Relaxed structures from a DFT study of gaseous SiMe2(OSiMe3)2; name: octamethyltrisiloxane

They can include metastable forms and fragments. An ion may have rearranged or come apart. Learned potentials proposed many of the starting structures.

The neutral form of the molecule with SMILES C[Si](C)(C)O[Si](C)(C)O[Si](C)(C)C (8 C, 24 H, 2 O and 3 Si atoms, singlet), relaxed in ωB97X-D3(BJ):
37
pbc="F F F"
C 2.166 2.735 0.261
Si 2.149 0.876 0.124
C 3.763 0.162 0.737
C 1.859 0.348 -1.646
O 0.925 0.319 1.08
Si -0.018 -1.019 1.134
C -1.097 -0.872 2.641
C 1.04 -2.549 1.166
O -0.941 -1.096 -0.217
Si -2.138 -0.184 -0.895
C -2.12 -0.508 -2.73
C -1.831 1.625 -0.541
C -3.775 -0.699 -0.158
H 1.208 3.164 -0.073
H 2.97 3.173 -0.352
H 2.328 3.044 1.306
H 4.614 0.539 0.146
H 3.934 0.434 1.791
H 3.762 -0.937 0.666
H 1.761 -0.746 -1.723
H 0.937 0.794 -2.049
H 2.698 0.662 -2.289
H -1.686 0.059 2.606
H -0.489 -0.849 3.558
H -1.798 -1.719 2.712
H 1.727 -2.539 2.026
H 0.417 -3.455 1.231
H 1.642 -2.622 0.246
H -1.148 -0.232 -3.169
H -2.905 0.069 -3.244
H -2.292 -1.577 -2.937
H -1.757 1.812 0.541
H -2.651 2.245 -0.939
H -0.892 1.968 -1.002
H -3.793 -0.52 0.929
H -3.96 -1.772 -0.328
H -4.609 -0.135 -0.607

The cation of the molecule with SMILES C[Si](C)(C)O[Si](C)(C)O[Si](C)(C)C (8 C, 24 H, 2 O and 3 Si atoms, charge +1, doublet), relaxed in ωB97X-D3(BJ):
37
pbc="F F F"
C -2.407 0.236 -1.465
Si -2.436 -0.856 0.013
C -2.302 0.663 1.604
C -4.004 -1.682 0.496
O -1.124 -1.689 0.342
Si 0.541 -1.382 0.198
C 1.1 -2.109 -1.405
C 1.343 -2.108 1.689
O 0.591 0.249 0.188
Si 1.724 1.434 -0.176
C 1.113 2.978 0.663
C 3.375 0.884 0.482
C 1.767 1.634 -2.025
H -3.279 0.905 -1.495
H -2.443 -0.412 -2.359
H -1.479 0.824 -1.505
H -2.359 0.026 2.494
H -3.184 1.267 1.361
H -1.311 1.026 1.3
H -3.925 -2.162 1.482
H -4.2 -2.472 -0.251
H -4.853 -0.984 0.486
H 0.941 -3.198 -1.423
H 0.567 -1.665 -2.261
H 2.177 -1.929 -1.551
H 0.955 -1.654 2.614
H 2.431 -1.939 1.66
H 1.171 -3.194 1.739
H 0.121 3.276 0.286
H 1.046 2.843 1.754
H 1.799 3.82 0.475
H 3.343 0.725 1.571
H 4.143 1.646 0.278
H 3.71 -0.052 0.006
H 2.086 0.707 -2.526
H 0.782 1.921 -2.428
H 2.48 2.425 -2.309

The neutral form of the molecule with SMILES C[Si](O[Si](C)(C)C)O[Si](C)(C)C (7 C, 21 H, 2 O and 3 Si atoms, doublet), relaxed in ωB97X-D3(BJ):
33
pbc="F F F"
C -0.142 0.747 -3.376
Si -0.137 -0.335 -1.848
O 1.421 -0.597 -1.415
Si 2.286 -0.685 -0.003
C 2.407 1.022 0.74
C 1.419 -1.842 1.181
C 3.975 -1.342 -0.433
O -0.894 0.463 -0.632
Si -2.135 0.464 0.458
C -1.479 1.161 2.059
C -3.5 1.546 -0.208
C -2.753 -1.279 0.702
H -1.17 0.957 -3.706
H 0.403 0.264 -4.202
H 0.355 1.703 -3.138
H 2.914 1.716 0.051
H 2.976 1.003 1.684
H 1.404 1.424 0.951
H 0.421 -1.459 1.446
H 1.293 -2.842 0.736
H 1.995 -1.955 2.113
H 3.905 -2.344 -0.885
H 4.484 -0.681 -1.152
H 4.607 -1.417 0.467
H -0.667 0.538 2.465
H -1.084 2.179 1.913
H -2.276 1.213 2.818
H -4.344 1.599 0.5
H -3.14 2.572 -0.383
H -3.884 1.154 -1.163
H -3.125 -1.702 -0.245
H -3.579 -1.301 1.431
H -1.955 -1.941 1.075

The cation of the molecule with SMILES C[Si](O[Si](C)(C)C)O[Si](C)(C)C (7 C, 21 H, 2 O and 3 Si atoms, charge +1, singlet), relaxed in ωB97X-D3(BJ):
33
pbc="F F F"
C -0.374 -1.035 -3.423
Si -0.162 -0.494 -1.698
O 1.257 -0.118 -1.19
Si 2.425 0.415 -0.034
C 3.892 0.922 -1.035
C 1.632 1.833 0.862
C 2.739 -1.053 1.05
O -1.42 -0.431 -0.79
Si -2.343 -0.217 0.652
C -1.326 -0.956 2.016
C -2.571 1.612 0.817
C -3.919 -1.134 0.351
H -0.758 -2.069 -3.435
H 0.574 -0.988 -3.976
H -1.129 -0.402 -3.917
H 4.286 0.079 -1.625
H 4.699 1.271 -0.371
H 3.648 1.745 -1.725
H 1.342 2.638 0.169
H 0.743 1.518 1.429
H 2.346 2.263 1.583
H 1.825 -1.391 1.563
H 3.146 -1.897 0.471
H 3.478 -0.795 1.825
H -1.094 -2.016 1.82
H -0.381 -0.413 2.17
H -1.887 -0.913 2.963
H -3.155 1.836 1.725
H -1.61 2.143 0.902
H -3.123 2.026 -0.041
H -4.459 -0.73 -0.519
H -4.581 -1.041 1.228
H -3.739 -2.207 0.182

The anion of the molecule with SMILES C[Si](O[Si](C)(C)C)O[Si](C)(C)C (7 C, 21 H, 2 O and 3 Si atoms, charge -1, singlet), relaxed in ωB97X-D3(BJ):
33
pbc="F F F"
C -0.155 1.926 -2.46
Si -0.143 0.04 -2.018
O 1.516 -0.08 -1.513
Si 2.29 0.093 -0.106
C 4.141 -0.025 -0.444
C 1.964 1.743 0.734
C 1.861 -1.265 1.124
O -0.85 0.216 -0.411
Si -2.115 -0.539 0.258
C -3.725 -0.092 -0.603
C -1.943 -2.409 0.228
C -2.243 0.01 2.055
H -1.187 2.255 -2.683
H 0.458 2.115 -3.361
H 0.237 2.545 -1.632
H 4.39 -0.999 -0.898
H 4.73 0.084 0.484
H 4.456 0.764 -1.147
H 2.271 2.582 0.087
H 0.887 1.843 0.934
H 2.515 1.821 1.687
H 0.815 -1.162 1.451
H 1.975 -2.259 0.659
H 2.512 -1.221 2.014
H -3.886 0.999 -0.583
H -3.677 -0.406 -1.658
H -4.594 -0.581 -0.129
H -2.821 -2.902 0.679
H -1.839 -2.751 -0.814
H -1.043 -2.732 0.777
H -1.325 -0.248 2.608
H -3.097 -0.47 2.563
H -2.375 1.103 2.116

The neutral form of the molecule with SMILES [CH2][Si](C)(C)O[Si](C)(C)O[Si](C)(C)C (8 C, 23 H, 2 O and 3 Si atoms, doublet), relaxed in ωB97X-D3(BJ):
36
pbc="F F F"
C 2.025 1.239 0.859
Si 2.218 -0.56 0.48
C 3.742 -0.833 -0.567
C 2.352 -1.559 2.049
O 0.896 -1.085 -0.352
Si -0.148 -0.448 -1.444
C 0.796 0.301 -2.859
C -1.282 -1.82 -1.979
O -1.011 0.757 -0.745
Si -2.019 0.94 0.549
C -1.376 -0.057 1.991
C -2.046 2.755 0.975
C -3.727 0.356 0.071
H 1.228 1.856 0.427
H 2.72 1.782 1.51
H 4.648 -0.493 -0.041
H 3.674 -0.282 -1.518
H 3.864 -1.904 -0.799
H 3.219 -1.233 2.648
H 1.448 -1.454 2.667
H 2.484 -2.627 1.813
H 0.112 0.728 -3.608
H 1.448 1.112 -2.497
H 1.428 -0.451 -3.357
H -2.062 -1.449 -2.661
H -0.72 -2.615 -2.495
H -1.777 -2.274 -1.105
H -0.387 0.311 2.305
H -2.058 0.017 2.854
H -1.271 -1.121 1.727
H -2.393 3.354 0.119
H -2.72 2.951 1.825
H -1.04 3.108 1.252
H -3.723 -0.715 -0.19
H -4.44 0.499 0.899
H -4.102 0.915 -0.801

The cation of the molecule with SMILES [CH2][Si](C)(C)O[Si](C)(C)O[Si](C)(C)C (8 C, 23 H, 2 O and 3 Si atoms, charge +1, singlet), relaxed in ωB97X-D3(BJ):
36
pbc="F F F"
C 1.575 -2.552 0.018
Si 1.814 -0.833 -0.582
C 0.118 -2.993 0.217
C 3.494 -0.117 -0.648
O 0.699 -0.184 -1.479
Si -0.896 0.419 -1.581
C -0.734 2.135 -2.239
C -1.869 -0.726 -2.641
O -1.43 0.386 -0.044
Si -0.968 0.968 1.434
C -1.859 0.021 2.751
C 0.895 0.611 1.526
C -1.244 2.796 1.544
H 2.074 -3.185 -0.743
H 2.179 -2.682 0.934
H 0.077 -4.036 0.562
H -0.451 -2.926 -0.721
H -0.4 -2.371 0.963
H 4.024 -0.27 0.305
H 4.066 -0.64 -1.435
H 3.474 0.954 -0.894
H -1.714 2.638 -2.247
H -0.046 2.743 -1.631
H -0.354 2.123 -3.273
H -2.895 -0.342 -2.761
H -1.424 -0.812 -3.644
H -1.94 -1.732 -2.201
H -1.672 -1.062 2.679
H -1.551 0.356 3.754
H -2.945 0.178 2.663
H 1.433 1.187 0.754
H 1.36 0.876 2.488
H 1.043 -0.49 1.449
H -2.314 3.031 1.419
H -0.933 3.179 2.529
H -0.685 3.349 0.773

The anion of the molecule with SMILES [CH2][Si](C)(C)O[Si](C)(C)O[Si](C)(C)C (8 C, 23 H, 2 O and 3 Si atoms, charge -1, singlet), relaxed in ωB97X-D3(BJ):
36
pbc="F F F"
C 2.655 -0.438 -2.414
Si 2.325 -0.18 -0.712
C 3.008 -1.513 0.448
C 2.849 1.519 -0.053
O 0.669 -0.188 -0.214
Si -0.628 -0.294 -1.177
C -0.771 1.127 -2.379
C -0.791 -1.935 -2.046
O -1.946 -0.177 -0.155
Si -1.972 0.246 1.427
C -1.178 1.92 1.689
C -3.78 0.343 1.929
C -1.117 -1.036 2.488
H 2.792 -1.438 -2.846
H 2.73 0.388 -3.134
H 4.109 -1.484 0.48
H 2.709 -2.511 0.082
H 2.62 -1.4 1.476
H 3.946 1.625 -0.059
H 2.432 2.311 -0.699
H 2.482 1.69 0.974
H -1.738 1.105 -2.91
H -0.691 2.086 -1.842
H 0.051 1.067 -3.109
H -1.759 -2.016 -2.569
H 0.031 -2.037 -2.771
H -0.719 -2.759 -1.317
H -1.68 2.691 1.08
H -1.232 2.229 2.747
H -0.12 1.88 1.388
H -4.278 -0.629 1.778
H -3.884 0.621 2.992
H -4.313 1.095 1.324
H -0.061 -1.112 2.187
H -1.166 -0.77 3.557
H -1.584 -2.026 2.358

The neutral form of the molecule with SMILES C[Si](C)O[Si](C)(C)O[Si](C)(C)C (7 C, 21 H, 2 O and 3 Si atoms, doublet), relaxed in ωB97X-D3(BJ):
33
pbc="F F F"
C 1.941 -0.41 -2.168
Si 1.134 -1.735 -1.109
C 2.129 -3.321 -1.142
O 1.063 -1.221 0.456
Si 0.818 0.2 1.253
C 0.195 -0.217 2.952
C 2.408 1.159 1.31
O -0.274 1.102 0.436
Si -1.807 1 -0.168
C -1.708 0.963 -2.031
C -2.633 -0.555 0.456
C -2.741 2.51 0.403
H 1.96 -0.708 -3.228
H 1.4 0.545 -2.088
H 2.982 -0.248 -1.837
H 1.667 -4.096 -0.513
H 2.211 -3.712 -2.169
H 3.147 -3.131 -0.76
H 0.955 -0.78 3.517
H -0.046 0.696 3.519
H -0.712 -0.839 2.898
H 3.2 0.581 1.81
H 2.273 2.104 1.861
H 2.75 1.407 0.294
H -1.202 0.048 -2.378
H -1.15 1.832 -2.415
H -2.716 0.982 -2.476
H -3.624 -0.679 -0.01
H -2.031 -1.444 0.21
H -2.777 -0.526 1.548
H -2.787 2.552 1.503
H -3.774 2.506 0.019
H -2.251 3.432 0.049

The cation of the molecule with SMILES C[Si](C)O[Si](C)(C)O[Si](C)(C)C (7 C, 21 H, 2 O and 3 Si atoms, charge +1, singlet), relaxed in ωB97X-D3(BJ):
33
pbc="F F F"
C 0.893 1.569 -2.225
Si 1.261 -0.139 -1.681
C 1.661 -1.457 -2.877
O 1.697 -0.361 -0.184
Si 1.198 0.243 1.342
C 1.346 -1.17 2.514
C 2.238 1.711 1.728
O -0.345 0.695 1.07
Si -1.748 0.015 0.509
C -2.457 -1.157 1.754
C -2.907 1.38 0.042
C -1.261 -0.957 -1.048
H 0.344 1.59 -3.179
H 0.325 2.111 -1.454
H 1.852 2.097 -2.374
H 1.645 -2.449 -2.404
H 0.971 -1.44 -3.734
H 2.681 -1.277 -3.263
H 2.401 -1.46 2.643
H 0.949 -0.891 3.502
H 0.792 -2.052 2.159
H 3.303 1.436 1.794
H 1.941 2.141 2.698
H 2.127 2.497 0.966
H -2.683 -0.628 2.693
H -1.768 -1.983 1.988
H -3.398 -1.596 1.384
H -3.844 0.977 -0.372
H -3.164 1.985 0.926
H -2.466 2.055 -0.709
H -0.93 -0.272 -1.863
H -2.126 -1.461 -1.507
H -0.527 -1.752 -0.839

The anion of the molecule with SMILES C[Si](C)O[Si](C)(C)O[Si](C)(C)C (7 C, 21 H, 2 O and 3 Si atoms, charge -1, singlet), relaxed in ωB97X-D3(BJ):
33
pbc="F F F"
C 1.776 0.233 -2.295
Si 0.898 -0.584 -0.834
C 1.018 -2.446 -1.146
O 1.812 -0.247 0.528
Si 0.933 0.356 1.811
C 1.309 -0.73 3.301
C 1.608 2.075 2.176
O -0.613 0.355 1.42
Si -1.291 0.157 -0.415
C -1.82 -0.101 -2.323
C -2.607 -1.052 0.249
C -1.703 2.021 -0.394
H 1.286 -0.042 -3.244
H 1.748 1.331 -2.205
H 2.833 -0.082 -2.343
H 0.581 -3.006 -0.303
H 0.466 -2.723 -2.06
H 2.069 -2.764 -1.264
H 2.391 -0.756 3.517
H 0.784 -0.362 4.198
H 0.97 -1.761 3.108
H 2.692 2.05 2.383
H 1.097 2.522 3.045
H 1.437 2.734 1.308
H -1.648 -1.141 -2.666
H -1.239 0.561 -2.994
H -2.892 0.124 -2.491
H -3.575 -0.896 -0.257
H -2.29 -2.086 0.021
H -2.739 -0.967 1.337
H -2.019 2.341 0.611
H -2.477 2.291 -1.132
H -0.792 2.594 -0.644

The neutral form of the molecule with SMILES C[Si](C)(C)O[Si](C)(C)[O] (5 C, 15 H, 2 O and 2 Si atoms, doublet), relaxed in ωB97X-D3(BJ):
24
pbc="F F F"
C -2.128 -0.376 1.894
Si -1.32 -0.011 0.255
C -1.485 -1.466 -0.904
C -2.048 1.518 -0.524
O 0.288 0.259 0.556
Si 1.642 0.288 -0.352
C 2.802 1.55 0.362
C 2.359 -1.425 -0.509
O 1.331 0.725 -1.94
H -1.687 -1.27 2.363
H -2.005 0.469 2.59
H -3.208 -0.557 1.767
H -1.043 -2.377 -0.469
H -2.544 -1.677 -1.121
H -0.98 -1.261 -1.862
H -1.937 2.392 0.138
H -3.122 1.385 -0.733
H -1.54 1.742 -1.476
H 2.36 2.557 0.315
H 2.999 1.317 1.421
H 3.758 1.563 -0.182
H 2.535 -1.834 0.499
H 3.312 -1.411 -1.057
H 1.663 -2.098 -1.033

The cation of the molecule with SMILES C[Si](C)(C)O[Si](C)(C)[O] (5 C, 15 H, 2 O and 2 Si atoms, charge +1, singlet), relaxed in ωB97X-D3(BJ):
24
pbc="F F F"
C -2.124 -0.064 1.722
Si -1.426 0.227 0.035
C -1.687 -1.197 -1.122
C -1.888 1.859 -0.699
O 0.286 0.32 0.276
Si 1.828 0.229 0.369
C 2.791 1.375 1.398
C 2.261 -1.925 -1.323
O 2.64 -0.861 -0.422
H -1.757 -1.005 2.16
H -1.882 0.762 2.408
H -3.222 -0.134 1.661
H -1.328 -2.146 -0.693
H -2.764 -1.318 -1.321
H -1.194 -1.033 -2.093
H -1.646 2.692 -0.02
H -2.974 1.888 -0.884
H -1.383 2.033 -1.662
H 2.617 2.408 1.054
H 2.444 1.311 2.442
H 3.863 1.141 1.346
H 2.615 -2.87 -0.891
H 2.761 -1.743 -2.283
H 1.171 -1.949 -1.458

The anion of the molecule with SMILES C[Si](C)(C)O[Si](C)(C)[O] (5 C, 15 H, 2 O and 2 Si atoms, charge -1, singlet), relaxed in ωB97X-D3(BJ):
24
pbc="F F F"
C -2.189 -0.424 1.85
Si -1.239 -0.089 0.253
C -1.708 -1.407 -0.993
C -1.762 1.591 -0.394
O 0.346 -0.136 0.636
Si 1.556 0.137 -0.533
C 2.551 1.57 0.215
C 2.662 -1.396 -0.362
O 0.95 0.391 -1.952
H -1.92 -1.411 2.263
H -1.951 0.337 2.611
H -3.279 -0.41 1.677
H -1.446 -2.412 -0.62
H -2.788 -1.391 -1.22
H -1.133 -1.214 -1.913
H -1.532 2.383 0.338
H -2.843 1.625 -0.615
H -1.189 1.786 -1.315
H 1.931 2.483 0.236
H 2.88 1.352 1.246
H 3.444 1.785 -0.398
H 2.989 -1.557 0.681
H 3.56 -1.3 -0.998
H 2.11 -2.293 -0.693
